Relaxed structures: Fm-3m Au(111) on R3m GeTe(11-20)

11 cells of Au(111) on 3 of GeTe(11-20), with [21-3] along [1-102]; the film is strained by −0.7% and −2.8% in the plane and +2.4% along its normal. The learned potential PET-MAD placed the film on the substrate, for up to three pairs of terminations. DFT then relaxed up to 6 Å on each side of the interface, with the rest of the substrate held and the rest of the film rigid, and the same atoms of each slab alone.

The strained slab of Fm-3m Au(111) alone (Au55), relaxed in r2SCAN+rVV10:
55
Lattice="4.6005 6.0019 0 -8.358 6.0019 0 0 0 23.04" pbc="T T F"
Au -3.547 2.87 6.59
Au -0.773 3.416 6.59
Au 2.002 3.962 6.589
Au -5.407 5.052 6.588
Au -2.634 5.599 6.589
Au 0.141 6.145 6.59
Au 2.916 6.691 6.59
Au -7.269 7.235 6.589
Au -4.495 7.781 6.587
Au -1.721 8.327 6.591
Au -3.582 10.51 6.59
Au -0.467 1.809 9.085
Au -2.327 3.99 9.086
Au 0.448 4.535 9.086
Au 3.222 5.083 9.086
Au -6.963 5.63 9.085
Au -4.188 6.174 9.086
Au -1.413 6.718 9.086
Au 1.359 7.264 9.085
Au -6.05 8.357 9.085
Au -3.275 8.901 9.085
Au -0.501 9.449 9.087
Au -0.166 0.19 11.522
Au -2.027 2.372 11.522
Au 0.747 2.918 11.522
Au -3.888 4.555 11.522
Au -1.114 5.101 11.522
Au 1.66 5.646 11.522
Au -5.75 6.737 11.522
Au -2.975 7.283 11.522
Au -0.201 7.829 11.522
Au -4.837 9.466 11.522
Au -2.062 10.011 11.522
Au -3.572 2.918 13.956
Au -0.798 3.464 13.956
Au 1.977 4.009 13.956
Au -5.433 5.101 13.956
Au -2.659 5.646 13.956
Au 0.115 6.192 13.956
Au 2.89 6.737 13.956
Au -7.294 7.283 13.956
Au -4.52 7.829 13.956
Au -1.746 8.374 13.956
Au -3.607 10.557 13.956
Au -0.481 1.833 16.452
Au -2.342 4.016 16.452
Au 0.432 4.562 16.452
Au 3.206 5.107 16.452
Au -6.978 5.653 16.452
Au -4.204 6.198 16.452
Au -1.429 6.744 16.452
Au 1.345 7.29 16.452
Au -6.065 8.381 16.452
Au -3.29 8.927 16.452
Au -0.516 9.472 16.452
